Relaxed structures from a DFT study of the bcc Mo(110) / CrB-type HfAl(001) junction

They can include metastable forms and reference structures, such as a clean host or a free molecule. Learned potentials proposed many of the starting structures, and made any amorphous part.

The stack (26 Al, 26 Hf and 60 Mo atoms), relaxed in r2SCAN under constraints:
112
Lattice="9.6067 0 0 3.4574 8.9589 0 0 0 34" pbc="T T F"
Mo 1.601 0 6.5
Mo 4.803 0 6.5
Mo 8.006 0 6.5
Mo 3.266 2.24 6.5
Mo 6.468 2.24 6.5
Mo 9.67 2.24 6.5
Mo 1.729 4.479 6.5
Mo 4.931 4.479 6.5
Mo 8.133 4.479 6.5
Mo 3.394 6.719 6.5
Mo 6.596 6.719 6.5
Mo 9.798 6.719 6.5
Mo 0 0 8.708
Mo 3.202 0 8.708
Mo 6.404 0 8.708
Mo 1.665 2.24 8.708
Mo 4.867 2.24 8.708
Mo 8.069 2.24 8.708
Mo 3.33 4.479 8.708
Mo 6.532 4.479 8.708
Mo 9.734 4.479 8.708
Mo 4.995 6.719 8.708
Mo 8.197 6.719 8.708
Mo 11.399 6.719 8.708
Mo 3.266 2.241 10.924
Mo 6.47 2.239 10.911
Mo 9.671 2.241 10.919
Mo 4.928 4.483 10.921
Mo 8.136 4.483 10.924
Mo 11.335 4.488 10.923
Mo 3.394 6.716 10.923
Mo 6.594 6.724 10.923
Mo 9.8 6.718 10.927
Mo 11.461 8.95 10.93
Mo 5.057 8.956 10.922
Mo 8.26 8.956 10.915
Mo 3.204 -0.001 13.124
Mo 4.879 2.233 13.099
Mo 8.071 2.237 13.103
Mo 1.657 2.254 13.108
Mo 3.32 4.498 13.145
Mo 6.535 4.488 13.105
Mo 9.746 4.493 13.141
Mo 4.98 6.716 13.133
Mo 8.197 6.729 13.134
Mo 3.461 8.937 13.115
Mo 9.857 8.946 13.126
Mo 11.395 6.701 13.176
Mo 9.618 2.205 15.25
Mo 6.475 2.254 15.232
Mo 1.633 0.023 15.287
Mo 4.8 0.002 15.32
Mo 3.282 2.235 15.292
Mo 4.908 4.474 15.282
Mo 8.148 4.493 15.292
Mo 6.597 6.722 15.304
Mo 11.3 4.449 15.411
Mo 3.414 6.743 15.403
Mo 9.798 6.715 15.363
Mo 11.438 8.911 15.353
Al 1.506 2.272 17.301
Al 6.559 4.383 17.349
Al 5.089 2.255 17.408
Al 0.223 0.003 17.498
Al 8.021 6.7 17.514
Hf 7.965 1.955 17.618
Al 9.671 8.746 17.569
Hf 3.325 4.313 17.678
Hf 5.117 6.707 17.746
Hf 3.32 0.3 17.777
Hf 11.48 6.738 17.81
Hf 9.484 4.436 17.872
Al 5.781 0.996 19.912
Hf 1.403 1.586 20.055
Al 8.393 2.829 20.135
Al 11.12 4.642 20.063
Hf 6.665 5.114 20.115
Al 3.791 6.23 20.1
Hf 9.248 6.977 20.129
Al 6.319 7.954 20.122
Hf 11.875 8.743 20.114
Hf 4.133 3.262 20.251
Hf 3.798 0.876 22.165
Al 9.993 8.69 22.246
Al 9.174 1.497 22.259
Hf 6.415 2.716 22.267
Al 2.149 3.279 22.27
Hf 9.052 4.516 22.256
Al 4.784 5.1 22.291
Hf 11.63 6.329 22.336
Al 7.382 6.865 22.261
Hf 4.594 8.069 22.335
Al 5.699 0.94 24.424
Hf 1.447 1.535 24.424
Al 8.312 2.732 24.424
Hf 4.06 3.327 24.424
Al 10.924 4.523 24.424
Hf 6.672 5.119 24.424
Al 3.931 6.315 24.424
Hf 9.285 6.911 24.424
Al 6.543 8.107 24.424
Hf 11.898 8.702 24.424
Hf 3.813 0.889 26.582
Al 9.167 1.485 26.582
Hf 6.425 2.681 26.582
Al 2.173 3.277 26.582
Hf 9.038 4.473 26.582
Al 4.786 5.068 26.582
Hf 11.651 6.265 26.582
Al 7.399 6.86 26.582
Hf 4.657 8.056 26.582
Al 10.012 8.652 26.582

The stack (26 Al, 26 Hf and 60 Mo atoms), relaxed in r2SCAN under constraints:
112
Lattice="9.6067 0 0 3.4574 8.9589 0 0 0 34" pbc="T T F"
Mo 1.601 0 6.5
Mo 4.803 0 6.5
Mo 8.006 0 6.5
Mo 3.266 2.24 6.5
Mo 6.468 2.24 6.5
Mo 9.67 2.24 6.5
Mo 1.729 4.479 6.5
Mo 4.931 4.479 6.5
Mo 8.133 4.479 6.5
Mo 3.394 6.719 6.5
Mo 6.596 6.719 6.5
Mo 9.798 6.719 6.5
Mo 0 0 8.708
Mo 3.202 0 8.708
Mo 6.404 0 8.708
Mo 1.665 2.24 8.708
Mo 4.867 2.24 8.708
Mo 8.069 2.24 8.708
Mo 3.33 4.479 8.708
Mo 6.532 4.479 8.708
Mo 9.734 4.479 8.708
Mo 4.995 6.719 8.708
Mo 8.197 6.719 8.708
Mo 11.399 6.719 8.708
Mo 1.602 0.004 10.931
Mo 4.802 0.004 10.927
Mo 3.265 2.235 10.919
Mo 6.465 2.234 10.92
Mo 9.675 2.235 10.925
Mo 1.728 4.478 10.927
Mo 4.928 4.479 10.921
Mo 8.134 4.481 10.916
Mo 3.389 6.722 10.925
Mo 6.597 6.724 10.922
Mo 9.8 6.725 10.912
Mo 11.466 8.955 10.925
Mo 0.015 -0.001 13.143
Mo 4.855 2.233 13.139
Mo 8.072 2.227 13.11
Mo 3.335 4.456 13.119
Mo 6.531 4.464 13.094
Mo 9.723 4.495 13.105
Mo 4.99 6.737 13.119
Mo 8.208 6.736 13.117
Mo 11.391 6.721 13.138
Mo 9.872 8.956 13.13
Mo 3.196 0.034 13.151
Mo 1.677 2.236 13.152
Mo 6.57 6.725 15.217
Mo 8.03 0.001 15.333
Mo 6.452 2.218 15.299
Mo 9.692 2.252 15.279
Mo 4.974 4.495 15.259
Mo 8.104 4.474 15.251
Mo 11.322 4.49 15.325
Mo 3.376 6.702 15.305
Mo 9.787 6.733 15.341
Mo 4.835 0.058 15.365
Mo 3.278 2.256 15.432
Mo 5.085 8.951 15.414
Al 8.095 2.285 17.346
Al 3.548 4.466 17.353
Al 4.984 6.748 17.419
Al 9.406 4.576 17.461
Hf 8.051 7.111 17.498
Al 6.707 0.019 17.648
Hf 1.592 2.544 17.691
Hf 6.618 4.602 17.693
Hf 11.294 6.411 17.721
Hf 5.024 2.156 17.837
Hf 13.006 8.918 17.783
Al 2.887 0.21 17.96
Al 8.662 5.922 19.943
Hf 7.748 1.756 20.115
Al 3.328 2.272 20.097
Hf 3.383 5.31 20.09
Hf 5.994 7.093 20.124
Al 11.474 7.847 20.083
Hf 8.565 8.877 20.131
Al 1.057 0.7 20.162
Al 5.905 3.955 20.19
Hf 10.282 3.613 20.26
Hf 10.608 5.992 22.224
Al 7.018 0.006 22.264
Al 9.604 1.794 22.318
Hf 5.336 2.331 22.333
Al 2.644 3.604 22.303
Hf 7.964 4.179 22.26
Al 5.218 5.38 22.283
Al 7.856 7.16 22.27
Hf 3.653 7.777 22.316
Hf 2.774 0.567 22.402
Al 0.855 0.568 24.453
Hf 7.72 1.765 24.453
Al 3.468 2.36 24.453
Hf 10.332 3.556 24.453
Al 6.08 4.152 24.453
Hf 3.338 5.348 24.453
Al 8.693 5.944 24.453
Hf 5.951 7.14 24.453
Al 11.306 7.736 24.453
Hf 8.564 8.932 24.453
Al 6.993 0.023 26.611
Hf 2.741 0.619 26.611
Al 9.606 1.815 26.611
Hf 5.354 2.411 26.611
Al 2.612 3.607 26.611
Hf 7.967 4.202 26.611
Al 5.225 5.399 26.611
Hf 10.579 5.994 26.611
Al 7.838 7.19 26.611
Hf 3.586 7.786 26.611

The stack (26 Al, 26 Hf and 60 Mo atoms), relaxed in r2SCAN under constraints:
112
Lattice="9.6067 0 0 3.4574 8.9589 0 0 0 34" pbc="T T F"
Mo 1.601 0 6.5
Mo 4.803 0 6.5
Mo 8.006 0 6.5
Mo 3.266 2.24 6.5
Mo 6.468 2.24 6.5
Mo 9.67 2.24 6.5
Mo 1.729 4.479 6.5
Mo 4.931 4.479 6.5
Mo 8.133 4.479 6.5
Mo 3.394 6.719 6.5
Mo 6.596 6.719 6.5
Mo 9.798 6.719 6.5
Mo 0 0 8.708
Mo 3.202 0 8.708
Mo 6.404 0 8.708
Mo 1.665 2.24 8.708
Mo 4.867 2.24 8.708
Mo 8.069 2.24 8.708
Mo 3.33 4.479 8.708
Mo 6.532 4.479 8.708
Mo 9.734 4.479 8.708
Mo 4.995 6.719 8.708
Mo 8.197 6.719 8.708
Mo 11.399 6.719 8.708
Mo 1.604 0.005 10.921
Mo 4.803 0.002 10.914
Mo 8.005 0.002 10.919
Mo 3.264 2.245 10.929
Mo 6.469 2.241 10.92
Mo 9.672 2.243 10.925
Mo 1.728 4.475 10.919
Mo 4.928 4.478 10.928
Mo 8.135 4.477 10.924
Mo 3.393 6.717 10.92
Mo 6.593 6.72 10.92
Mo 9.797 6.716 10.922
Mo 0.006 0.005 13.109
Mo 3.197 0.014 13.121
Mo 6.383 0.008 13.108
Mo 4.872 2.244 13.136
Mo 8.08 2.242 13.131
Mo 1.669 2.269 13.146
Mo 3.326 4.483 13.146
Mo 6.531 4.469 13.129
Mo 9.744 4.47 13.138
Mo 4.998 6.706 13.118
Mo 8.185 6.724 13.11
Mo 11.405 6.699 13.106
Mo 11.428 8.935 15.244
Mo 1.603 0.033 15.278
Mo 4.806 -0.001 15.297
Mo 6.46 2.243 15.328
Mo 4.914 4.461 15.345
Mo 8.125 4.478 15.296
Mo 3.465 6.742 15.291
Mo 6.585 6.719 15.296
Mo 9.787 6.712 15.257
Mo 9.628 2.211 15.363
Mo 3.281 2.286 15.371
Mo 1.734 4.486 15.402
Al 11.494 6.675 17.275
Al 6.595 4.513 17.447
Al 9.853 8.728 17.411
Al 12.986 8.843 17.355
Al 8.067 6.807 17.469
Hf 3.28 0.258 17.6
Al 5.092 2.321 17.636
Hf 9.643 4.642 17.7
Hf 7.919 2.06 17.768
Hf 1.345 2.226 17.829
Hf 5.158 6.833 17.836
Hf 3.396 4.447 17.899
Al 5.882 0.743 19.887
Hf 11.083 7.379 19.99
Al 8.947 2.789 20.133
Hf 5.923 3.739 20.149
Al 11.18 4.397 20.095
Al 6.812 7.996 20.093
Hf 0.711 0.202 20.155
Hf 3.295 2.036 20.246
Hf 8.372 5.643 20.201
Al 4.121 6.086 20.201
Hf 7.887 0.883 22.173
Al 2.554 0.251 22.311
Al 5.19 2.043 22.283
Al 7.77 3.839 22.297
Hf 3.518 4.396 22.327
Al 10.389 5.669 22.274
Hf 6.127 6.235 22.293
Al 3.331 7.443 22.276
Hf 8.746 8.03 22.287
Hf 10.559 2.615 22.381
Hf 0.644 0.233 24.447
Al 5.999 0.828 24.447
Hf 3.257 2.025 24.447
Al 8.611 2.62 24.447
Hf 5.87 3.816 24.447
Al 11.224 4.412 24.447
Hf 8.482 5.608 24.447
Al 4.23 6.204 24.447
Hf 11.095 7.4 24.447
Al 6.843 7.996 24.447
Al 2.53 0.283 26.605
Hf 7.885 0.879 26.605
Al 5.143 2.075 26.605
Hf 10.498 2.671 26.605
Al 7.756 3.867 26.605
Hf 3.504 4.462 26.605
Al 10.369 5.659 26.605
Hf 6.117 6.254 26.605
Al 3.375 7.45 26.605
Hf 8.729 8.046 26.605

The stack (25 Al, 25 Hf and 60 Mo atoms), relaxed in r2SCAN under constraints:
110
Lattice="9.6067 0 0 3.4574 8.9589 0 0 0 34" pbc="T T F"
Mo 1.601 0 6.5
Mo 4.803 0 6.5
Mo 8.006 0 6.5
Mo 3.266 2.24 6.5
Mo 6.468 2.24 6.5
Mo 9.67 2.24 6.5
Mo 1.729 4.479 6.5
Mo 4.931 4.479 6.5
Mo 8.133 4.479 6.5
Mo 3.394 6.719 6.5
Mo 6.596 6.719 6.5
Mo 9.798 6.719 6.5
Mo 0 0 8.708
Mo 3.202 0 8.708
Mo 6.404 0 8.708
Mo 1.665 2.24 8.708
Mo 4.867 2.24 8.708
Mo 8.069 2.24 8.708
Mo 3.33 4.479 8.708
Mo 6.532 4.479 8.708
Mo 9.734 4.479 8.708
Mo 4.995 6.719 8.708
Mo 8.197 6.719 8.708
Mo 11.399 6.719 8.708
Mo 4.807 0.001 10.921
Mo 8.007 0.001 10.922
Mo 3.268 2.232 10.919
Mo 6.469 2.241 10.925
Mo 9.668 2.243 10.917
Mo 4.93 4.479 10.914
Mo 8.122 4.489 10.921
Mo 11.334 4.489 10.913
Mo 3.399 6.717 10.919
Mo 6.599 6.71 10.926
Mo 9.799 6.732 10.932
Mo 5.06 8.942 10.919
Mo 1.654 2.215 13.085
Mo 4.844 2.259 13.12
Mo 8.068 2.252 13.111
Mo 3.329 4.485 13.102
Mo 6.522 4.473 13.141
Mo 9.729 4.503 13.116
Mo 5.001 6.674 13.133
Mo 11.399 6.755 13.145
Mo 3.459 8.941 13.119
Mo 6.677 8.915 13.122
Mo 6.417 0.033 13.166
Mo 8.21 6.739 13.166
Mo 3.167 2.238 15.244
Mo 9.768 2.181 15.242
Mo 11.186 4.492 15.171
Mo 4.892 0.106 15.315
Mo 8.123 4.451 15.311
Mo 3.339 6.699 15.332
Mo 5.187 8.848 15.257
Mo 8.104 0.078 15.363
Mo 6.491 2.312 15.378
Mo 4.804 4.451 15.382
Mo 6.614 6.635 15.386
Mo 9.814 6.86 15.41
Al 0.563 0.337 17.482
Al 4.286 2.341 17.521
Al 6.444 4.129 17.524
Al 8.736 5.847 17.601
Al 11.53 7.334 17.577
Hf 6.611 0.764 17.739
Hf 8.975 2.862 17.726
Hf 2.307 4.447 17.665
Hf 4.75 6.437 17.722
Hf 7.126 8.367 17.666
Hf 1.876 2.117 19.708
Al 4.621 0.951 19.824
Al 7.144 2.731 19.836
Al 9.877 4.555 19.806
Hf 8.797 0.337 19.939
Hf 4.475 3.98 19.887
Hf 7.063 5.738 19.921
Al 2.796 6.298 19.851
Hf 9.661 7.491 19.885
Al 5.397 8.146 19.86
Al 1.145 0.444 22
Hf 6.48 0.973 22.025
Al 3.711 2.183 21.985
Hf 9.094 2.794 22
Al 6.345 3.978 22.023
Hf 2.102 4.551 22.034
Al 8.972 5.76 22.017
Hf 4.701 6.368 22.011
Al 11.548 7.541 22.028
Hf 7.338 8.143 22.027
Hf 8.829 0.361 24.165
Al 4.577 0.957 24.165
Hf 1.835 2.153 24.165
Al 7.19 2.748 24.165
Hf 4.448 3.945 24.165
Al 9.803 4.54 24.165
Hf 7.061 5.736 24.165
Al 2.809 6.332 24.165
Hf 9.674 7.528 24.165
Al 5.422 8.124 24.165
Al 1.109 0.411 26.323
Hf 6.464 1.007 26.323
Al 3.722 2.203 26.323
Hf 9.076 2.799 26.323
Al 6.334 3.995 26.323
Hf 2.082 4.591 26.323
Al 8.947 5.787 26.323
Hf 4.695 6.382 26.323
Al 11.56 7.579 26.323
Hf 7.308 8.174 26.323

The stack (25 Al, 25 Hf and 60 Mo atoms), relaxed in r2SCAN under constraints:
110
Lattice="9.6067 0 0 3.4574 8.9589 0 0 0 34" pbc="T T F"
Mo 1.601 0 6.5
Mo 4.803 0 6.5
Mo 8.006 0 6.5
Mo 3.266 2.24 6.5
Mo 6.468 2.24 6.5
Mo 9.67 2.24 6.5
Mo 1.729 4.479 6.5
Mo 4.931 4.479 6.5
Mo 8.133 4.479 6.5
Mo 3.394 6.719 6.5
Mo 6.596 6.719 6.5
Mo 9.798 6.719 6.5
Mo 0 0 8.708
Mo 3.202 0 8.708
Mo 6.404 0 8.708
Mo 1.665 2.24 8.708
Mo 4.867 2.24 8.708
Mo 8.069 2.24 8.708
Mo 3.33 4.479 8.708
Mo 6.532 4.479 8.708
Mo 9.734 4.479 8.708
Mo 4.995 6.719 8.708
Mo 8.197 6.719 8.708
Mo 11.399 6.719 8.708
Mo 1.6 0.001 10.922
Mo 4.799 0.001 10.921
Mo 8.003 0.018 10.918
Mo 3.265 2.229 10.933
Mo 9.666 2.243 10.919
Mo 6.465 2.25 10.926
Mo 1.729 4.472 10.913
Mo 4.942 4.471 10.92
Mo 8.134 4.481 10.914
Mo 3.395 6.718 10.917
Mo 6.596 6.719 10.924
Mo 9.796 6.729 10.919
Mo 6.386 0.043 13.121
Mo 9.605 0.019 13.118
Mo 1.665 2.206 13.146
Mo 8.062 2.285 13.132
Mo 3.335 4.455 13.117
Mo 6.542 4.486 13.141
Mo 9.735 4.475 13.103
Mo 4.996 6.707 13.109
Mo 8.22 6.7 13.119
Mo 11.408 6.743 13.085
Mo 4.854 2.22 13.166
Mo 6.647 8.926 13.165
Mo 1.882 4.468 15.177
Mo 9.9 6.719 15.247
Mo 3.299 6.779 15.238
Mo 7.874 0.109 15.255
Mo 9.722 2.26 15.332
Mo 4.942 4.506 15.31
Mo 8.17 8.852 15.315
Mo 3.248 2.095 15.41
Mo 6.449 2.322 15.385
Mo 8.261 4.507 15.384
Mo 6.575 6.646 15.376
Mo 4.959 8.882 15.36
Al 6.613 4.825 17.523
Al 8.771 6.619 17.519
Al 12.496 8.618 17.48
Al 1.525 1.62 17.578
Al 4.311 3.115 17.602
Hf 5.925 0.596 17.668
Hf 8.307 2.515 17.721
Hf 10.744 4.506 17.666
Hf 4.078 6.091 17.725
Hf 6.442 8.19 17.738
Hf 11.175 6.839 19.707
Al 3.175 4.402 19.805
Al 5.907 6.223 19.836
Al 8.431 8.005 19.822
Al 7.655 0.81 19.86
Hf 3.391 1.464 19.883
Al 10.257 2.656 19.85
Hf 5.989 3.217 19.919
Hf 8.577 4.976 19.886
Hf 4.255 8.618 19.938
Hf 5.714 0.813 22.025
Al 1.505 1.415 22.027
Hf 8.351 2.588 22.01
Al 4.081 3.195 22.016
Hf 10.95 4.404 22.032
Al 6.707 4.977 22.022
Hf 3.959 6.161 21.999
Al 9.342 6.773 21.984
Hf 6.572 7.982 22.024
Al 11.908 8.51 21.999
Al 7.631 0.831 24.163
Hf 3.379 1.427 24.163
Al 10.244 2.623 24.163
Hf 5.992 3.219 24.163
Al 3.25 4.415 24.163
Hf 8.605 5.01 24.163
Al 5.863 6.207 24.163
Hf 11.218 6.802 24.163
Al 8.476 7.998 24.163
Hf 4.224 8.594 24.163
Hf 5.745 0.781 26.321
Al 1.493 1.376 26.321
Hf 8.358 2.573 26.321
Al 4.106 3.168 26.321
Hf 10.971 4.364 26.321
Al 6.719 4.96 26.321
Hf 3.977 6.156 26.321
Al 9.332 6.752 26.321
Hf 6.59 7.948 26.321
Al 11.944 8.544 26.321

One of the parted halves (60 Mo atoms), relaxed in r2SCAN with the first 24 atoms held:
60
Lattice="9.6067 0 0 3.4574 8.9589 0 0 0 34" pbc="T T F"
Mo 1.601 0 6.5
Mo 4.803 0 6.5
Mo 8.006 0 6.5
Mo 3.266 2.24 6.5
Mo 6.468 2.24 6.5
Mo 9.67 2.24 6.5
Mo 1.729 4.479 6.5
Mo 4.931 4.479 6.5
Mo 8.133 4.479 6.5
Mo 3.394 6.719 6.5
Mo 6.596 6.719 6.5
Mo 9.798 6.719 6.5
Mo 0 0 8.708
Mo 3.202 0 8.708
Mo 6.404 0 8.708
Mo 1.665 2.24 8.708
Mo 4.867 2.24 8.708
Mo 8.069 2.24 8.708
Mo 3.33 4.479 8.708
Mo 6.532 4.479 8.708
Mo 9.734 4.479 8.708
Mo 4.995 6.719 8.708
Mo 8.197 6.719 8.708
Mo 11.399 6.719 8.708
Mo 1.602 0 10.92
Mo 4.804 0 10.92
Mo 8.006 0 10.92
Mo 3.265 2.24 10.92
Mo 6.467 2.24 10.92
Mo 9.669 2.24 10.92
Mo 1.729 4.479 10.92
Mo 4.932 4.48 10.92
Mo 8.134 4.48 10.92
Mo 3.392 6.719 10.92
Mo 6.595 6.719 10.92
Mo 9.797 6.719 10.92
Mo 0.001 0 13.146
Mo 3.203 0 13.146
Mo 6.405 0 13.146
Mo 1.664 2.24 13.146
Mo 4.867 2.24 13.146
Mo 8.069 2.24 13.146
Mo 3.331 4.479 13.146
Mo 6.533 4.48 13.146
Mo 9.735 4.48 13.146
Mo 4.994 6.719 13.146
Mo 8.196 6.719 13.146
Mo 11.398 6.719 13.146
Mo 1.604 0 15.236
Mo 4.805 0 15.236
Mo 8.009 0.001 15.236
Mo 3.263 2.24 15.236
Mo 6.465 2.239 15.236
Mo 9.668 2.239 15.236
Mo 1.731 4.48 15.236
Mo 4.933 4.48 15.236
Mo 8.135 4.48 15.235
Mo 3.39 6.719 15.236
Mo 6.592 6.719 15.236
Mo 9.794 6.719 15.236

One of the parted halves (25 Al and 25 Hf atoms), relaxed in r2SCAN with the first 20 atoms held:
50
Lattice="9.6067 0 0 3.4574 8.9589 0 0 0 34" pbc="T T F"
Al 5.699 0.94 24.424
Hf 1.447 1.535 24.424
Al 8.312 2.732 24.424
Hf 4.06 3.327 24.424
Al 10.924 4.523 24.424
Hf 6.672 5.119 24.424
Al 3.931 6.315 24.424
Hf 9.285 6.911 24.424
Al 6.543 8.107 24.424
Hf 11.898 8.702 24.424
Hf 3.813 0.889 26.582
Al 9.167 1.485 26.582
Hf 6.425 2.681 26.582
Al 2.173 3.277 26.582
Hf 9.038 4.473 26.582
Al 4.786 5.068 26.582
Hf 11.651 6.265 26.582
Al 7.399 6.86 26.582
Hf 4.657 8.056 26.582
Al 10.012 8.652 26.582
Al 9.073 1.621 17.855
Al 2.083 3.415 17.854
Al 4.693 5.206 17.855
Al 7.305 6.997 17.854
Al 9.92 8.79 17.856
Hf 3.774 0.945 18.13
Hf 6.386 2.737 18.131
Hf 9 4.528 18.13
Hf 11.612 6.321 18.13
Hf 4.618 8.112 18.131
Hf 1.43 1.559 20.051
Hf 4.043 3.35 20.051
Hf 6.656 5.142 20.051
Hf 9.269 6.934 20.05
Hf 11.881 8.726 20.052
Al 5.693 0.948 20.153
Al 8.308 2.741 20.152
Al 10.92 4.532 20.152
Al 3.924 6.323 20.153
Al 6.539 8.116 20.153
Hf 3.789 0.924 22.282
Al 9.161 1.495 22.265
Hf 6.403 2.715 22.281
Al 2.166 3.286 22.265
Hf 9.015 4.507 22.282
Al 4.779 5.078 22.266
Hf 11.627 6.299 22.282
Al 7.392 6.87 22.265
Hf 4.634 8.091 22.281
Al 10.004 8.661 22.266
